Relaxed structures: Fm-3m NbN(100) on I4/mmm In(001)

9 cells of NbN(100) on 8 of In(001), with [01-1] along [110]; the film is strained by +0.1% and +0.1% in the plane and +0.2% along its normal. The learned potential PET-MAD placed the film on the substrate, for up to three pairs of terminations. DFT then relaxed up to 6 Å on each side of the interface, with the rest of the substrate held and the rest of the film rigid, and the same atoms of each slab alone.

The interface (40 In, 54 N and 54 Nb atoms), relaxed in r2SCAN+rVV10:
148
Lattice="6.614 6.614 0 -6.614 6.614 0 0 0 38.4" pbc="T T F"
In -3.306 3.306 7.579
In 0.001 3.306 7.579
In -6.613 6.613 7.579
In -3.306 6.613 7.579
In 0.001 6.613 7.579
In 3.308 6.613 7.579
In -3.306 9.92 7.579
In 0.001 9.92 7.579
In -1.652 4.955 9.937
In 1.654 4.955 9.937
In -4.959 8.262 9.937
In -1.652 8.262 9.937
In 1.654 8.262 9.937
In 4.961 8.262 9.937
In -1.652 11.569 9.937
In 1.654 11.569 9.937
In 0 0 12.294
In -3.307 3.307 12.294
In 0 3.307 12.294
In 3.307 3.307 12.294
In -3.307 6.614 12.294
In 0 6.614 12.294
In 3.307 6.614 12.294
In 0 9.921 12.294
In -1.64 1.882 14.587
In 1.689 5.244 14.637
In 4.949 5.235 14.613
In 1.67 8.51 14.63
In 1.689 1.903 14.709
In -4.961 5.204 14.682
In -1.609 5.177 14.654
In -1.64 8.507 14.684
In -3.259 6.785 16.812
In -0.141 0.285 16.897
In -3.223 3.402 16.884
In 3.345 3.665 16.866
In 0.108 6.875 16.886
In 0.017 10.199 16.924
In 0.045 3.569 16.971
In 3.274 6.829 17.378
N -3.459 4.585 19.649
N -5.534 6.655 19.633
N -3.418 8.819 19.645
N 1.059 8.919 19.724
N -1.243 2.211 19.795
Nb 0.939 2.244 19.811
Nb 3.113 4.304 19.818
N 0.987 4.526 19.82
Nb 5.568 6.639 19.83
Nb -3.385 6.704 19.804
N -1.26 6.682 19.76
Nb 0.854 6.828 19.83
Nb -1.153 8.935 19.832
Nb 3.269 9.081 19.806
N -1.287 11.134 19.816
Nb 0.921 11.062 19.833
Nb -1.255 4.383 19.854
N 3.172 6.691 19.852
Nb -5.699 6.62 21.838
Nb -3.53 9.017 21.833
N 0.873 2.191 21.94
Nb -3.335 4.429 21.855
Nb 3.137 6.69 21.908
Nb 0.879 8.768 21.925
N -1.334 9.011 21.934
Nb -1.325 2.376 22.006
Nb 1.116 4.376 21.956
N -1.108 4.583 21.952
N 3.307 4.564 21.983
N 1.005 6.549 21.994
N -3.426 6.709 21.955
Nb -1.144 6.803 21.978
N 5.324 6.792 21.976
N 3.078 8.847 21.98
N 1.084 10.998 21.962
Nb -1.112 11.205 22.022
Nb 1.069 2.247 24.137
Nb -1.364 4.303 24.115
N -3.538 4.596 24.096
N -5.494 6.714 24.085
N 3.343 6.793 24.141
Nb -1.321 8.711 24.132
N -3.427 9.01 24.084
N -1.12 2.098 24.178
N 0.835 4.399 24.158
Nb 3.046 4.604 24.175
N -1.084 6.501 24.172
Nb 1.147 6.537 24.186
Nb 5.53 6.508 24.154
Nb -3.29 6.794 24.179
N 0.996 8.86 24.182
Nb 3.305 9.01 24.178
N -1.357 10.927 24.193
Nb 0.856 11.176 24.154
Nb -1.215 2.236 26.32
N 0.989 2.236 26.32
Nb -3.42 4.441 26.32
N -1.215 4.441 26.32
Nb 0.989 4.441 26.32
N 3.194 4.441 26.32
Nb -5.625 6.646 26.32
N -3.42 6.646 26.32
Nb -1.215 6.646 26.32
N 0.989 6.646 26.32
Nb 3.194 6.646 26.32
N 5.399 6.646 26.32
Nb -3.42 8.85 26.32
N -1.215 8.85 26.32
Nb 0.989 8.851 26.32
N 3.194 8.85 26.32
Nb -1.215 11.055 26.32
N 0.989 11.055 26.32
N -1.211 2.239 28.483
N -3.416 4.444 28.483
N 0.994 4.444 28.483
N -5.62 6.649 28.483
N -1.211 6.649 28.483
N 3.198 6.649 28.483
N -3.416 8.853 28.483
N 0.994 8.853 28.483
N -1.211 11.058 28.483
Nb 0.995 2.24 28.669
Nb -1.21 4.445 28.669
Nb 3.2 4.445 28.669
Nb -3.414 6.65 28.669
Nb 0.995 6.65 28.669
Nb 5.404 6.65 28.669
Nb -1.21 8.854 28.669
Nb 3.2 8.854 28.669
Nb 0.995 11.059 28.669
Nb -1.207 2.239 30.591
Nb -3.412 4.444 30.591
Nb 0.998 4.444 30.591
Nb -5.616 6.648 30.591
Nb -1.207 6.648 30.591
Nb 3.202 6.648 30.591
Nb -3.412 8.853 30.591
Nb 0.998 8.853 30.591
Nb -1.207 11.058 30.591
N 0.999 2.24 30.867
N -1.206 4.444 30.867
N 3.204 4.444 30.867
N -3.41 6.649 30.867
N 0.999 6.649 30.867
N 5.408 6.649 30.867
N -1.206 8.854 30.867
N 3.204 8.854 30.867
N 0.999 11.058 30.867

The strained slab of Fm-3m NbN(100) alone (54 N and 54 Nb atoms), relaxed in r2SCAN+rVV10:
108
Lattice="6.614 6.614 0 -6.614 6.614 0 0 0 25.6" pbc="T T F"
N -1.11 6.487 7.05
N -1.109 10.896 7.05
N -1.109 2.077 7.05
N -3.32 4.264 7.073
N 1.089 4.255 7.088
N -5.524 6.459 7.083
N 3.293 6.47 7.076
N -3.321 8.674 7.074
N 1.089 8.665 7.085
Nb 1.095 2.047 7.414
Nb -1.118 4.28 7.417
Nb 3.314 4.263 7.409
Nb -3.3 6.466 7.408
Nb 1.093 6.46 7.415
Nb 5.498 6.485 7.417
Nb -1.119 8.69 7.417
Nb 3.315 8.672 7.409
Nb 1.095 10.867 7.414
Nb -1.189 2.056 9.351
Nb -3.405 4.255 9.383
Nb 1.028 4.285 9.383
Nb -5.587 6.49 9.38
Nb -1.188 6.465 9.351
Nb 3.209 6.459 9.385
Nb -3.404 8.665 9.384
Nb 1.028 8.694 9.381
Nb -1.189 10.875 9.351
N 1.007 2.092 9.521
N -1.197 4.255 9.534
N 3.219 4.26 9.528
N -3.395 6.465 9.526
N 1.007 6.501 9.522
N 5.417 6.46 9.534
N -1.196 8.664 9.533
N 3.219 8.669 9.527
N 1.007 10.91 9.52
N -1.184 2.235 11.565
N 1.095 4.179 11.622
N -5.519 6.384 11.62
N -1.184 6.644 11.564
N 1.094 8.589 11.621
N -1.182 11.054 11.564
N -3.404 4.225 11.653
N 3.209 6.429 11.655
N -3.405 8.634 11.654
Nb 0.907 1.949 11.787
Nb 3.353 4.199 11.819
Nb -1.099 4.448 11.799
Nb -3.264 6.405 11.819
Nb 0.907 6.358 11.787
Nb 5.515 6.653 11.799
Nb 3.35 8.61 11.819
Nb -1.1 8.857 11.799
Nb 0.909 10.769 11.787
Nb -1.243 2.034 13.9
N 0.962 2.034 13.9
Nb -3.447 4.238 13.9
N -1.243 4.238 13.9
Nb 0.962 4.238 13.9
N 3.166 4.239 13.9
Nb -5.652 6.443 13.9
N -3.447 6.443 13.9
Nb -1.243 6.443 13.9
N 0.962 6.443 13.9
Nb 3.166 6.443 13.9
N 5.371 6.443 13.9
Nb -3.447 8.648 13.9
N -1.243 8.648 13.9
Nb 0.962 8.648 13.9
N 3.166 8.648 13.9
Nb -1.243 10.852 13.9
N 0.962 10.852 13.9
N -1.239 2.037 16.063
N -3.443 4.241 16.063
N 0.966 4.241 16.063
N -5.648 6.446 16.063
N -1.239 6.446 16.063
N 3.171 6.446 16.063
N -3.443 8.651 16.063
N 0.966 8.651 16.063
N -1.239 10.855 16.063
Nb 0.967 2.038 16.249
Nb -1.237 4.242 16.249
Nb 3.172 4.242 16.249
Nb -3.442 6.447 16.249
Nb 0.967 6.447 16.249
Nb 5.377 6.447 16.249
Nb -1.237 8.652 16.249
Nb 3.172 8.652 16.249
Nb 0.967 10.856 16.249
Nb -1.234 2.036 18.171
Nb -3.439 4.241 18.171
Nb 0.97 4.241 18.171
Nb -5.644 6.446 18.171
Nb -1.234 6.446 18.171
Nb 3.175 6.446 18.171
Nb -3.439 8.65 18.171
Nb 0.97 8.65 18.171
Nb -1.234 10.855 18.171
N 0.971 2.037 18.447
N -1.233 4.242 18.447
N 3.176 4.242 18.447
N -3.438 6.446 18.447
N 0.971 6.446 18.447
N 5.381 6.446 18.447
N -1.233 8.651 18.447
N 3.176 8.651 18.447
N 0.971 10.856 18.447
